Relaxed structures: P4/nmm BiOF(001) on Cmc21 Bi2SiO5(100)

2 cells of BiOF(001) on 1 of Bi2SiO5(100), with [1-10] along [001]; the film is strained by +3.7% and +0.7% in the plane and −2.2% along its normal. The learned potential PET-MAD placed the film on the substrate, for up to three pairs of terminations. DFT then relaxed up to 6 Å on each side of the interface, with the rest of the substrate held and the rest of the film rigid, and the same atoms of each slab alone.

The interface (24 Bi, 12 F, 42 O and 6 Si atoms), relaxed in r2SCAN+rVV10:
84
Lattice="5.3101 0 0 0 5.467 0 0 0 53.76" pbc="T T F"
O 4.332 0.545 6.861
O 1.677 4.925 6.862
Bi 2.576 0.997 7.85
Bi 5.229 4.471 7.848
O 0.497 0.622 9.286
O 3.154 4.851 9.288
O 4.14 2.574 10.192
O 1.484 2.9 10.192
Si 0.269 1.761 10.404
Si 2.924 3.71 10.404
O 0.339 1.185 11.91
O 2.995 4.289 11.908
Bi 2.676 1.211 12.923
Bi 0.021 4.256 12.923
O 4.106 0.052 14.205
O 1.451 2.681 14.217
O 4.106 2.786 14.217
O 1.451 5.415 14.205
Bi 0.021 1.523 15.5
Bi 2.676 3.944 15.5
O 3.047 1.783 16.606
O 0.392 3.684 16.606
O 1.522 0.13 17.995
Si 2.939 0.979 17.995
Si 0.284 4.488 17.995
O 4.177 5.337 17.995
O 3.047 1.783 19.384
O 0.392 3.684 19.384
Bi 0.021 1.523 20.49
Bi 2.676 3.944 20.49
O 4.106 0.052 21.784
O 1.451 2.681 21.773
O 4.106 2.786 21.773
O 1.451 5.415 21.784
Bi 2.676 1.211 23.067
Bi 0.021 4.256 23.067
O 0.356 1.014 24.137
O 3.01 4.449 24.132
Si 0.266 1.754 25.564
O 4.165 2.613 25.634
O 1.509 2.856 25.633
Si 2.921 3.714 25.561
O 0.384 0.834 26.88
O 3.04 4.641 26.872
Bi 2.692 1.066 28.124
Bi 0.038 4.393 28.104
O 4.21 0.207 29.263
O 1.555 5.232 29.261
F 5.111 3.364 30.131
F 2.472 2.055 30.17
Bi 0.216 1.316 31.326
Bi 2.889 4.133 31.324
O 1.553 0.003 32.615
O 4.171 2.697 32.589
O 1.514 2.757 32.58
O 4.207 5.444 32.614
Bi 2.832 1.433 33.876
Bi 0.213 4.032 33.871
F 0.282 1.572 34.74
F 2.818 3.863 34.742
F 2.871 1.355 36.548
F 0.216 4.088 36.548
Bi 0.216 1.358 37.403
Bi 2.872 4.091 37.403
O 1.544 2.723 38.668
O 4.199 2.724 38.669
O 1.544 5.458 38.669
O 4.199 5.456 38.668
Bi 2.874 1.359 39.932
Bi 0.219 4.093 39.932
F 0.218 1.356 40.789
F 2.873 4.09 40.789
F 2.89 1.159 42.581
F 0.235 3.893 42.581
Bi 0.194 1.524 43.475
Bi 2.85 4.258 43.475
O 1.535 0.047 44.733
O 4.189 0.048 44.739
O 1.534 2.781 44.739
O 4.19 2.781 44.733
Bi 2.854 1.626 46.026
Bi 0.199 4.36 46.026
F 0.234 1.063 46.874
F 2.889 3.796 46.874

The strained slab of P4/nmm BiOF(001) alone (12 Bi, 12 F and 12 O atoms), relaxed in r2SCAN+rVV10:
36
Lattice="5.3101 0 0 0 5.467 0 0 0 30.24" pbc="T T F"
F 3.12 0.999 6.919
F 0.453 4.436 6.921
Bi 0.06 1.216 7.773
Bi 2.72 4.213 7.777
O 4.177 2.672 9.024
O 1.523 2.761 9.024
O 1.52 0.026 9.083
O 4.174 5.404 9.083
Bi 2.774 1.464 10.324
Bi 0.122 3.968 10.322
F 0.348 1.612 11.208
F 2.991 3.817 11.209
F 2.872 1.35 13.025
F 0.217 4.084 13.025
Bi 0.218 1.353 13.881
Bi 2.873 4.087 13.881
O 1.545 2.718 15.145
O 4.2 2.719 15.146
O 1.545 5.453 15.146
O 4.2 5.452 15.145
Bi 2.876 1.355 16.41
Bi 0.221 4.088 16.41
F 0.22 1.351 17.267
F 2.875 4.085 17.267
F 2.892 1.155 19.058
F 0.237 3.888 19.058
Bi 0.196 1.519 19.953
Bi 2.851 4.253 19.953
O 1.537 0.043 21.211
O 4.191 0.043 21.216
O 1.535 2.777 21.216
O 4.192 2.776 21.211
Bi 2.856 1.622 22.503
Bi 0.201 4.355 22.503
F 0.236 1.058 23.351
F 2.891 3.791 23.351
